Relaxed point defects in HoAl2 (Fd-3m)

Each is one defect in a periodic cell, named by the atoms that it adds and removes. Nearby atoms may have rearranged, and its site needn't be the most stable one. Unless it was free, the lattice is the bulk crystal's, which may come from another functional.

One interstitial H atom (Al8HHo4), relaxed in r2SCAN with the lattice free:
13
Lattice="3.9084 -3.9119 0.008 3.9125 3.916 -0.0091 -0.0011 -0.0171 7.831" pbc="T T T"
Al 5.852 1.877 0.017
Ho 4.841 -2.961 0.977
Al 5.811 -0.047 1.939
Al 3.859 1.912 1.916
Ho 2.875 -1.018 2.915
Al 5.807 -1.987 3.873
Al 7.766 -0.026 3.862
Ho 4.844 0.945 4.863
Al 3.863 -2.014 5.849
Al 1.94 -0.008 5.796
H 4.849 2.442 6.364
Ho 6.769 -1.022 6.831
Al 3.829 -0.078 7.813
